Relaxed surfaces of NiPtSi2 (Pmc21)

Miller indices refer to the conventional cell with roughly a = 3.5 Å, b = 5.8 Å, c = 5.3 Å. A slab's termination, or an adsorbate's site, needn't be the most stable one. Unless it was free, the lattice is the bulk crystal's, which may come from another functional.

A (110) slab with C added as an adsorbate (1 C, 6 Ni, 6 Pt and 12 Si atoms), relaxed in RPBE with the first 14 atoms held:
25
Lattice="5.4347 0 0 0 6.8568 0 0 0 22.3562" pbc="T T F"
Si 3.655 3.184 6.036
Si 4.494 6.822 6.111
Pt 5.416 4.622 6.844
Ni 2.726 1.275 6.955
Pt 2.736 5.38 7.06
Ni 5.34 1.861 7.176
Si 1.727 3.205 7.779
Si 0.985 6.803 7.862
Si 3.707 1.628 8.963
Si 4.405 5.257 8.975
Pt 5.428 3.102 9.792
Ni 2.697 6.6 9.871
Ni 5.415 0.257 9.985
Pt 2.711 3.755 10.064
Si 0.963 5.214 10.841
Si 1.708 1.602 10.877
Si 3.715 0.009 11.988
Si 4.447 3.611 12.059
Ni 2.622 4.913 12.657
Pt 0.023 1.462 12.899
Ni 0.003 5.556 12.858
Pt 2.745 2.141 13.096
Si 1.785 0.009 13.795
Si 0.974 3.597 13.794
C 1.415 5.228 14.406

A (110) slab with O added as an adsorbate (6 Ni, 1 O, 6 Pt and 12 Si atoms), relaxed in RPBE with the first 14 atoms held:
25
Lattice="5.4347 0 0 0 6.8568 0 0 0 22.3562" pbc="T T F"
Si 3.655 3.184 6.036
Si 4.494 6.822 6.111
Pt 5.416 4.622 6.844
Ni 2.726 1.275 6.955
Pt 2.736 5.38 7.06
Ni 5.34 1.861 7.176
Si 1.727 3.205 7.779
Si 0.985 6.803 7.862
Si 3.707 1.628 8.963
Si 4.405 5.257 8.975
Pt 5.428 3.102 9.792
Ni 2.697 6.6 9.871
Ni 5.415 0.257 9.985
Pt 2.711 3.755 10.064
Si 0.951 5.204 10.763
Si 1.689 1.648 10.947
Si 3.634 0.294 12.029
Si 4.502 3.66 12.191
Ni 2.71 5.152 12.343
Ni 5.4 5.671 12.69
Pt 0.015 1.516 12.803
Pt 2.628 2.373 13.219
Si 1.711 0.022 13.755
Si 1.43 4.339 14.008
O 1.636 5.716 15.057

A (110) slab with O added as an adsorbate (6 Ni, 1 O, 6 Pt and 12 Si atoms), relaxed in RPBE with the first 14 atoms held:
25
Lattice="5.4347 0 0 0 6.8568 0 0 0 22.3562" pbc="T T F"
Si 3.655 3.184 6.036
Si 4.494 6.822 6.111
Pt 5.416 4.622 6.844
Ni 2.726 1.275 6.955
Pt 2.736 5.38 7.06
Ni 5.34 1.861 7.176
Si 1.727 3.205 7.779
Si 0.985 6.803 7.862
Si 3.707 1.628 8.963
Si 4.405 5.257 8.975
Pt 5.428 3.102 9.792
Ni 2.697 6.6 9.871
Ni 5.415 0.257 9.985
Pt 2.711 3.755 10.064
Si 1.697 1.606 10.876
Si 0.968 5.219 10.895
Si 3.744 0.047 11.989
Si 4.446 3.648 12.059
Ni 2.619 4.985 12.631
Pt 0.037 1.507 12.81
Ni 5.429 5.569 12.904
Pt 2.722 2.204 13.039
Si 1.795 0.009 13.639
Si 1.016 3.659 13.857
O 0.284 4.362 15.063

A (110) slab (6 Ni, 6 Pt and 12 Si atoms), relaxed in RPBE with the first 14 atoms held:
24
Lattice="5.4347 0 0 0 6.8568 0 0 0 22.3562" pbc="T T F"
Si 3.655 3.184 6.036
Si 4.494 6.822 6.111
Pt 5.416 4.622 6.844
Ni 2.726 1.275 6.955
Pt 2.736 5.38 7.06
Ni 5.34 1.861 7.176
Si 1.727 3.205 7.779
Si 0.985 6.803 7.862
Si 3.707 1.628 8.963
Si 4.405 5.257 8.975
Pt 5.428 3.102 9.792
Ni 2.697 6.6 9.871
Ni 5.415 0.257 9.985
Pt 2.711 3.755 10.064
Si 1.688 1.602 10.878
Si 0.987 5.226 10.892
Si 3.706 0.061 11.992
Si 4.443 3.657 12.074
Ni 2.623 5.001 12.676
Pt 0.02 1.483 12.796
Ni 0.006 5.589 12.899
Pt 2.698 2.239 13.008
Si 1.777 0.039 13.736
Si 0.937 3.679 13.816

A (111) slab (8 Ni, 8 Pt and 16 Si atoms), relaxed in r2SCAN with the first 14 atoms held:
32
Lattice="6.378 0 0 1.8699 6.4995 0 0 0 24.3071" pbc="T T F"
Si 3.991 0.534 10.436
Ni 4.096 5.596 10.743
Si 5.575 3.815 10.919
Si 1.737 4.855 10.971
Pt 3.172 2.962 11.058
Si 1.452 1.201 11.236
Pt 5.426 1.602 12.002
Ni 6.351 5.474 12.305
Si 3.991 5.737 13.034
Ni 2.227 4.299 13.341
Si 3.706 2.518 13.517
Si 6.245 3.558 13.569
Pt 1.302 1.665 13.656
Si 7.83 6.403 13.834
Ni 1.548 1.259 7.654
Si 5.701 1.723 7.889
Si 3.387 5.655 8.113
Ni 3.937 0.204 8.288
Si 7.401 5.065 8.271
Pt 5.019 4.053 8.443
Si 3.266 2.402 8.579
Pt 0.914 2.93 9.48
Ni 6.368 0.261 9.722
Pt 3.597 0.315 14.56
Ni 4.481 4.18 14.858
Si 2.142 4.57 15.732
Ni 6.702 3.158 15.827
Pt 5.949 0.508 16.132
Si 4.326 2.272 16.121
Si 1.9 1.569 16.275
Si 6.127 5.235 16.498
Pt 3.866 5.792 16.811

A (102) slab (10 Ni, 10 Pt and 20 Si atoms), relaxed in r2SCAN with the first 16 atoms held:
40
Lattice="5.815 0 0 0 8.744 0 0 0 24.36" pbc="T T F"
Pt 2.51 1.377 10.575
Pt 3.305 5.749 10.575
Si 4.006 3.313 10.897
Si 1.809 7.685 10.897
Si 4.96 0.779 11.346
Si 0.855 5.151 11.346
Ni 0.294 2.748 11.625
Ni 5.521 7.12 11.625
Pt 2.51 4.104 12.693
Pt 3.305 8.476 12.693
Si 1.809 1.669 13.014
Si 4.006 6.041 13.014
Si 4.96 3.507 13.463
Si 0.855 7.879 13.463
Ni 5.521 1.104 13.743
Ni 0.294 5.476 13.743
Si 5.324 3.901 7.294
Si 0.491 8.273 7.294
Ni 5.491 1.636 7.6
Ni 0.324 6.008 7.6
Pt 3.437 3.058 8.511
Pt 2.378 7.43 8.511
Si 3.857 0.575 8.604
Si 1.958 4.947 8.604
Si 1.048 2.543 9.046
Si 4.767 6.915 9.046
Ni 0.258 0.057 9.609
Ni 5.557 4.429 9.609
Pt 3.249 2.433 14.742
Pt 2.566 6.805 14.742
Si 1.734 4.334 15.221
Si 4.081 8.706 15.221
Si 0.772 1.839 15.737
Ni 5.408 3.796 15.747
Si 5.043 6.211 15.737
Ni 0.407 8.168 15.747
Pt 2.535 0.664 16.816
Pt 3.28 5.035 16.816
Si 3.842 2.711 17.179
Si 1.973 7.083 17.179

A (010) slab (12 Ni, 12 Pt and 24 Si atoms), relaxed in r2SCAN with the first 22 atoms held:
48
Lattice="5.3622 0 0 0 6.9068 0 0 0 30.7115" pbc="T T F"
Si 4.408 0 11.971
Si 4.408 3.453 11.971
Si 0.954 1.727 12.925
Si 0.954 5.18 12.925
Ni 2.648 0 13.486
Ni 2.648 3.453 13.486
Ni 5.33 0 14.074
Ni 5.33 3.453 14.074
Si 3.635 1.727 14.635
Si 3.635 5.18 14.635
Si 1.727 0 15.589
Si 1.727 3.453 15.589
Pt 5.341 1.727 16.29
Pt 5.341 5.18 16.29
Pt 2.66 1.727 17.085
Pt 2.66 5.18 17.085
Si 4.408 0 17.786
Si 4.408 3.453 17.786
Si 0.954 1.727 18.74
Si 0.954 5.18 18.74
Ni 2.648 0 19.301
Ni 2.648 3.453 19.301
Si 1.553 1.726 7.159
Si 0.952 5.18 7.422
Ni 2.619 3.642 7.77
Ni 2.618 6.717 7.772
Ni 0.087 0.273 8.213
Ni 0.086 3.18 8.212
Si 4.129 5.18 8.403
Si 3.651 1.726 8.698
Si 1.743 3.461 9.817
Si 1.745 6.9 9.819
Pt 5.35 1.725 10.508
Pt 5.349 5.181 10.469
Pt 2.668 1.73 11.271
Pt 2.66 5.178 11.294
Ni 5.285 3.452 19.831
Ni 5.339 0.001 19.858
Si 3.74 1.712 20.458
Si 3.743 5.195 20.46
Si 1.845 0.002 21.508
Si 1.278 3.458 21.58
Pt 0.034 1.446 22.268
Pt 0.034 5.469 22.276
Pt 2.771 2.006 22.674
Pt 2.772 4.907 22.675
Si 4.598 3.456 23.477
Si 3.812 0.004 23.561
